Relaxed structures from a DFT study of Si on Pt's site at the intrinsic stacking fault on (111) in Pt (Fm-3m)

They can include metastable forms and reference structures, such as a clean host or a free molecule. Learned potentials proposed many of the starting structures, and made any amorphous part.

A guest at one site (Pt131Si), relaxed in r2SCAN:
132
Lattice="8.3613 -4.8274 0 0 9.6548 0 0 0 25.1164" pbc="T T T"
Pt 4.16 -0.791 2.23
Pt 6.961 -0.838 2.23
Pt 0 1.569 2.178
Pt 2.817 1.62 2.24
Pt 5.601 1.611 2.23
Pt 1.4 3.989 2.23
Pt 4.201 4.036 2.23
Pt 6.997 4.034 2.178
Pt 0 6.397 2.24
Pt 2.76 6.439 2.23
Pt 5.544 6.448 2.24
Pt 1.363 8.862 2.178
Pt 5.565 -1.612 4.517
Pt 1.395 0.799 4.481
Pt 4.188 0.805 4.517
Pt 6.969 0.789 4.516
Pt 0 3.205 4.506
Pt 2.796 3.215 4.517
Pt 5.58 3.216 4.506
Pt 1.391 5.617 4.516
Pt 4.173 5.632 4.517
Pt 6.966 5.627 4.481
Pt 0 8.038 4.481
Pt 2.78 8.043 4.506
Pt 6.969 -2.423 6.779
Pt 2.783 -0.006 6.779
Pt 5.574 -0.006 6.79
Pt 1.391 2.405 6.779
Pt 4.179 2.407 6.794
Pt 6.969 2.411 6.779
Pt 0 4.823 6.794
Pt 2.787 4.821 6.79
Pt 5.577 4.821 6.779
Pt 1.392 7.238 6.779
Pt 4.182 7.234 6.794
Pt 0 9.649 6.761
Pt 0 1.601 9.047
Pt 6.969 4.017 9.047
Pt 1.392 8.845 9.047
Pt 4.179 -0.81 9.056
Pt 6.968 -0.812 9.056
Pt 2.785 1.602 9.053
Pt 5.575 1.604 9.056
Pt 1.393 4.015 9.056
Pt 4.182 4.017 9.056
Pt 0 6.433 9.053
Pt 2.786 6.431 9.056
Pt 5.576 6.429 9.053
Pt 5.575 -1.616 11.356
Pt 1.392 0.798 11.352
Pt 4.179 0.797 11.356
Pt 6.967 0.8 11.356
Pt 0 3.214 11.357
Pt 2.785 3.212 11.356
Pt 5.572 3.211 11.357
Pt 1.394 5.627 11.356
Pt 4.181 5.624 11.356
Pt 6.969 5.625 11.352
Pt 0 8.041 11.352
Pt 2.788 8.039 11.357
Pt 4.18 -0.809 13.688
Pt 6.967 -0.812 13.688
Pt 0 1.602 13.691
Pt 2.788 1.604 13.686
Pt 5.575 1.603 13.687
Pt 1.394 4.015 13.688
Pt 4.181 4.018 13.688
Pt 6.969 4.017 13.691
Pt 0 6.429 13.686
Pt 2.785 6.431 13.687
Pt 5.572 6.431 13.686
Pt 1.392 8.845 13.691
Pt 5.575 -1.616 15.987
Pt 1.392 0.798 15.996
Pt 4.179 0.798 15.987
Pt 6.968 0.8 15.987
Pt 0 3.21 15.99
Pt 2.786 3.211 15.987
Pt 5.576 3.214 15.99
Pt 1.393 5.627 15.987
Pt 4.182 5.625 15.987
Pt 6.969 5.625 15.996
Pt 0 8.041 15.996
Pt 2.785 8.041 15.99
Pt 4.182 2.409 18.249
Pt 0 4.82 18.249
Pt 4.179 7.236 18.249
Pt 6.969 -2.423 18.264
Pt 2.783 -0.006 18.264
Pt 5.574 -0.006 18.253
Pt 1.392 2.404 18.264
Pt 6.969 2.411 18.264
Pt 2.787 4.821 18.253
Pt 5.577 4.822 18.264
Pt 1.391 7.238 18.264
Pt 0 9.649 18.283
Pt 4.188 -0.817 20.527
Pt 6.969 -0.801 20.527
Pt 2.78 1.599 20.537
Pt 5.565 1.6 20.526
Pt 1.391 4.026 20.527
Pt 4.173 4.011 20.527
Pt 0 6.438 20.537
Pt 2.796 6.427 20.526
Pt 5.58 6.427 20.537
Pt 0 1.605 20.563
Pt 6.966 4.016 20.562
Pt 1.395 8.843 20.562
Pt 5.601 -1.623 22.813
Pt 4.16 0.779 22.813
Pt 6.961 0.826 22.813
Pt 0 3.246 22.803
Pt 2.76 3.204 22.813
Pt 5.544 3.195 22.803
Pt 4.201 5.607 22.813
Pt 1.4 5.654 22.813
Pt 2.817 8.022 22.803
Pt 1.363 0.781 22.865
Pt 6.997 5.608 22.865
Pt 0 8.074 22.864
Pt 6.991 -2.461 25.08
Pt 2.739 -0.006 25.08
Pt 5.574 -0.006 25.08
Pt 1.369 2.366 25.08
Pt 4.18 2.408 25.08
Pt 6.992 2.45 25.079
Pt 0 4.822 25.08
Pt 2.787 4.822 25.08
Pt 5.622 4.822 25.08
Pt 4.18 7.235 25.08
Pt 1.369 7.277 25.079
Si 0 9.652 25.079
